Relaxed structures from a DFT study of these cases:
- a bilayer of α-In2Se3 (fourfold side down) on α-In2Se3 (fourfold side up) in AcBbA BcCaB stacking; under a vertical pressure of 1 GPa, sites lettered from the bottom, anions in capitals
- a bilayer of α-In2Se3 (fourfold side down) on α-In2Se3 (fourfold side up) midway between AcBbA BcCaB and AcBbA CaAbC stacking; under a vertical pressure of 1 GPa, sites lettered from the bottom, anions in capitals
- a bilayer of α-In2Se3 (fourfold side down) on α-In2Se3 (fourfold side up) in AcBbA AbBcA stacking; under a vertical pressure of 1 GPa, sites lettered from the bottom, anions in capitals
- a bilayer of α-In2Se3 (fourfold side down) on α-In2Se3 (fourfold side up) sliding from AcBbA BcCaB to AcBbA CaAbC stacking; under a vertical pressure of 1 GPa, sites lettered from the bottom, anions in capitals
- a bilayer of α-In2Se3 (fourfold side down) on α-In2Se3 (fourfold side up) with its upper layer shifted 5/12 of the cell's long diagonal from AcBbA AbBcA stacking; under a vertical pressure of 1 GPa, sites lettered from the bottom, anions in capitals

They can include metastable forms, forms that only their symmetry keeps from distorting, and reference structures, such as a clean host or a free molecule. Many lattices were held, and may come from another functional.

A free-standing sheet (4 In and 6 Se atoms), relaxed in r2SCAN+rVV10 under a vertical pressure of 1 GPa:
10
Lattice="3.4881 -2.0138 0 3.4881 2.0138 0 0 0 31" pbc="T T F"
Se 0 0 6.941
In 4.651 0 8.244
Se 2.325 0 9.918
In 2.325 0 12.42
Se 0 0 13.656
Se 0 0 17.344
In 2.325 0 18.58
Se 2.325 0 21.082
In 4.651 0 22.756
Se 0 0 24.059

A free-standing sheet (4 In and 6 Se atoms), relaxed in r2SCAN+rVV10 with the layers' lateral shift held under a vertical pressure of 1 GPa:
10
Lattice="3.4881 -2.0138 0 3.4881 2.0138 0 0 0 31" pbc="T T F"
Se 0.966 0 7.561
In 5.668 0 8.851
Se 2.876 0 10.718
In 1.045 0 12.639
Se 5.723 0 13.914
Se 1.122 0 16.848
In 3.447 0 18.079
Se 3.506 0 20.58
In 5.846 0 22.253
Se 1.194 0 23.557

A free-standing sheet (4 In and 6 Se atoms), relaxed in r2SCAN+rVV10 under a vertical pressure of 1 GPa:
10
Lattice="3.4881 -2.0138 0 3.4881 2.0138 0 0 0 31" pbc="T T F"
Se 0 0 7.313
In 4.651 0 8.617
Se 2.325 0 10.29
In 2.325 0 12.791
Se 0 0 14.024
Se 2.325 0 16.977
In 4.651 0 18.208
Se 4.651 0 20.71
In 0 0 22.383
Se 2.325 0 23.687

A free-standing sheet (4 In and 6 Se atoms), relaxed in r2SCAN+rVV10 with the layers' lateral shift held under a vertical pressure of 1 GPa:
10
Lattice="3.4881 -2.0138 0 3.4881 2.0138 0 0 0 31" pbc="T T F"
Se 6.887 0 7.296
In 4.558 0 8.6
Se 2.275 0 10.276
In 2.443 0 12.772
Se 0.114 0 14.005
Se 2.782 0 16.996
In 5.108 0 18.228
Se 5.288 0 20.724
In 0.68 0 22.4
Se 3 0 23.703

A free-standing sheet (4 In and 6 Se atoms), relaxed in r2SCAN+rVV10 with the layers' lateral shift held under a vertical pressure of 1 GPa:
10
Lattice="3.4881 -2.0138 0 3.4881 2.0138 0 0 0 31" pbc="T T F"
Se 6.96 0 7.247
In 4.633 0 8.55
Se 2.312 0 10.224
In 2.352 0 12.726
Se 0.021 0 13.959
Se 3.509 0 17.041
In 5.84 0 18.274
Se 5.8 0 20.776
In 1.145 0 22.45
Se 3.472 0 23.753

A free-standing sheet (4 In and 6 Se atoms), relaxed in rev-vdW-DF2 under a vertical pressure of 1 GPa:
10
Lattice="3.5131 -2.0283 0 3.5131 2.0283 0 0 0 31" pbc="T T F"
Se 0 0 6.909
In 4.684 0 8.234
Se 2.342 0 9.903
In 2.342 0 12.434
Se 0 0 13.693
Se 0 0 17.307
In 2.342 0 18.566
Se 2.342 0 21.097
In 4.684 0 22.766
Se 0 0 24.091

A free-standing sheet (4 In and 6 Se atoms), relaxed in rev-vdW-DF2 with the layers' lateral shift held under a vertical pressure of 1 GPa:
10
Lattice="3.5131 -2.0283 0 3.5131 2.0283 0 0 0 31" pbc="T T F"
Se 0.984 0 7.574
In 5.717 0 8.884
Se 2.922 0 10.76
In 1.03 0 12.665
Se 5.743 0 13.971
Se 1.115 0 16.776
In 3.456 0 18.028
Se 3.538 0 20.56
In 5.9 0 22.226
Se 1.214 0 23.554

A free-standing sheet (4 In and 6 Se atoms), relaxed in rev-vdW-DF2 under a vertical pressure of 1 GPa:
10
Lattice="3.5131 -2.0283 0 3.5131 2.0283 0 0 0 31" pbc="T T F"
Se 0 0 7.295
In 4.684 0 8.62
Se 2.342 0 10.289
In 2.342 0 12.819
Se 0 0 14.076
Se 2.342 0 16.926
In 4.684 0 18.181
Se 4.684 0 20.711
In 0 0 22.379
Se 2.342 0 23.704

A free-standing sheet (4 In and 6 Se atoms), relaxed in rev-vdW-DF2 with the layers' lateral shift held under a vertical pressure of 1 GPa:
10
Lattice="3.5131 -2.0283 0 3.5131 2.0283 0 0 0 31" pbc="T T F"
Se 6.929 0 7.284
In 4.582 0 8.609
Se 2.285 0 10.28
In 2.472 0 12.804
Se 0.126 0 14.062
Se 2.789 0 16.941
In 5.132 0 18.196
Se 5.334 0 20.719
In 0.695 0 22.39
Se 3.03 0 23.715

A free-standing sheet (4 In and 6 Se atoms), relaxed in rev-vdW-DF2 with the layers' lateral shift held under a vertical pressure of 1 GPa:
10
Lattice="3.5131 -2.0283 0 3.5131 2.0283 0 0 0 31" pbc="T T F"
Se 7.006 0 7.227
In 4.662 0 8.552
Se 2.325 0 10.221
In 2.376 0 12.751
Se 0.026 0 14.009
Se 3.539 0 16.991
In 5.889 0 18.249
Se 5.838 0 20.779
In 1.149 0 22.448
Se 3.493 0 23.773

A free-standing sheet (4 In and 6 Se atoms), relaxed in optB86b-vdW under a vertical pressure of 1 GPa:
10
Lattice="3.505 -2.0236 0 3.505 2.0236 0 0 0 31" pbc="T T F"
Se 0 0 6.908
In 4.673 0 8.236
Se 2.337 0 9.905
In 2.337 0 12.433
Se 0 0 13.696
Se 0 0 17.304
In 2.337 0 18.567
Se 2.337 0 21.095
In 4.673 0 22.764
Se 0 0 24.092

A free-standing sheet (4 In and 6 Se atoms), relaxed in optB86b-vdW with the layers' lateral shift held under a vertical pressure of 1 GPa:
10
Lattice="3.505 -2.0236 0 3.505 2.0236 0 0 0 31" pbc="T T F"
Se 0.985 0 7.574
In 5.705 0 8.887
Se 2.925 0 10.761
In 1.02 0 12.657
Se 5.721 0 13.968
Se 1.107 0 16.776
In 3.443 0 18.031
Se 3.533 0 20.56
In 5.89 0 22.227
Se 1.214 0 23.558

A free-standing sheet (4 In and 6 Se atoms), relaxed in optB86b-vdW under a vertical pressure of 1 GPa:
10
Lattice="3.505 -2.0236 0 3.505 2.0236 0 0 0 31" pbc="T T F"
Se 0 0 7.291
In 4.673 0 8.619
Se 2.337 0 10.288
In 2.337 0 12.815
Se 0 0 14.077
Se 2.337 0 16.926
In 4.673 0 18.184
Se 4.673 0 20.712
In 0 0 22.38
Se 2.337 0 23.708

A free-standing sheet (4 In and 6 Se atoms), relaxed in optB86b-vdW with the layers' lateral shift held under a vertical pressure of 1 GPa:
10
Lattice="3.505 -2.0236 0 3.505 2.0236 0 0 0 31" pbc="T T F"
Se 6.911 0 7.281
In 4.57 0 8.609
Se 2.277 0 10.28
In 2.47 0 12.801
Se 0.129 0 14.063
Se 2.761 0 16.941
In 5.097 0 18.2
Se 5.334 0 20.717
In 0.711 0 22.39
Se 3.039 0 23.718

A free-standing sheet (4 In and 6 Se atoms), relaxed in optB86b-vdW with the layers' lateral shift held under a vertical pressure of 1 GPa:
10
Lattice="3.505 -2.0236 0 3.505 2.0236 0 0 0 31" pbc="T T F"
Se 6.987 0 7.224
In 4.649 0 8.551
Se 2.318 0 10.221
In 2.374 0 12.748
Se 0.029 0 14.009
Se 3.534 0 16.991
In 5.879 0 18.252
Se 5.823 0 20.779
In 1.144 0 22.449
Se 3.482 0 23.776

A free-standing sheet (4 In and 6 Se atoms), relaxed in LDA under a vertical pressure of 1 GPa:
10
Lattice="3.4482 -1.9908 0 3.4482 1.9908 0 0 0 31" pbc="T T F"
Se 0 0 7.06
In 4.598 0 8.365
Se 2.299 0 9.998
In 2.299 0 12.489
Se 0 0 13.73
Se 0 0 17.27
In 2.299 0 18.511
Se 2.299 0 21.002
In 4.598 0 22.635
Se 0 0 23.94

A free-standing sheet (4 In and 6 Se atoms), relaxed in LDA with the layers' lateral shift held under a vertical pressure of 1 GPa:
10
Lattice="3.4482 -1.9908 0 3.4482 1.9908 0 0 0 31" pbc="T T F"
Se 0.976 0 7.759
In 5.614 0 9.046
Se 2.908 0 10.883
In 0.985 0 12.724
Se 5.608 0 14.022
Se 1.091 0 16.715
In 3.39 0 17.948
Se 3.474 0 20.444
In 5.793 0 22.073
Se 1.193 0 23.385

A free-standing sheet (4 In and 6 Se atoms), relaxed in LDA under a vertical pressure of 1 GPa:
10
Lattice="3.4482 -1.9908 0 3.4482 1.9908 0 0 0 31" pbc="T T F"
Se 0 0 7.463
In 4.598 0 8.768
Se 2.299 0 10.401
In 2.299 0 12.892
Se 0 0 14.133
Se 2.299 0 16.869
In 4.598 0 18.108
Se 4.598 0 20.599
In 0 0 22.232
Se 2.299 0 23.537

A free-standing sheet (4 In and 6 Se atoms), relaxed in LDA with the layers' lateral shift held under a vertical pressure of 1 GPa:
10
Lattice="3.4482 -1.9908 0 3.4482 1.9908 0 0 0 31" pbc="T T F"
Se 6.81 0 7.437
In 4.507 0 8.742
Se 2.245 0 10.377
In 2.416 0 12.863
Se 0.113 0 14.106
Se 2.769 0 16.896
In 5.071 0 18.136
Se 5.22 0 20.623
In 0.656 0 22.258
Se 2.95 0 23.563

A free-standing sheet (4 In and 6 Se atoms), relaxed in LDA with the layers' lateral shift held under a vertical pressure of 1 GPa:
10
Lattice="3.4482 -1.9908 0 3.4482 1.9908 0 0 0 31" pbc="T T F"
Se 6.876 0 7.392
In 4.575 0 8.697
Se 2.281 0 10.33
In 2.333 0 12.821
Se 0.027 0 14.062
Se 3.475 0 16.938
In 5.781 0 18.179
Se 5.729 0 20.67
In 1.127 0 22.303
Se 3.428 0 23.608

A free-standing sheet (4 In and 6 Se atoms), relaxed in r2SCAN+rVV10 with the layers' lateral shift held under a vertical pressure of 1 GPa:
10
Lattice="3.4881 -2.0138 0 3.4881 2.0138 0 0 0 31" pbc="T T F"
Se 3.451 1.879 7.249
In 4.61 -0.143 8.552
Se 2.296 -0.081 10.231
In 2.382 0.182 12.719
Se 3.538 -1.837 13.953
Se 3.538 0.326 17.047
In 5.87 0.322 18.281
Se 5.784 0.584 20.769
In 1.122 0.646 22.448
Se 3.451 0.639 23.751
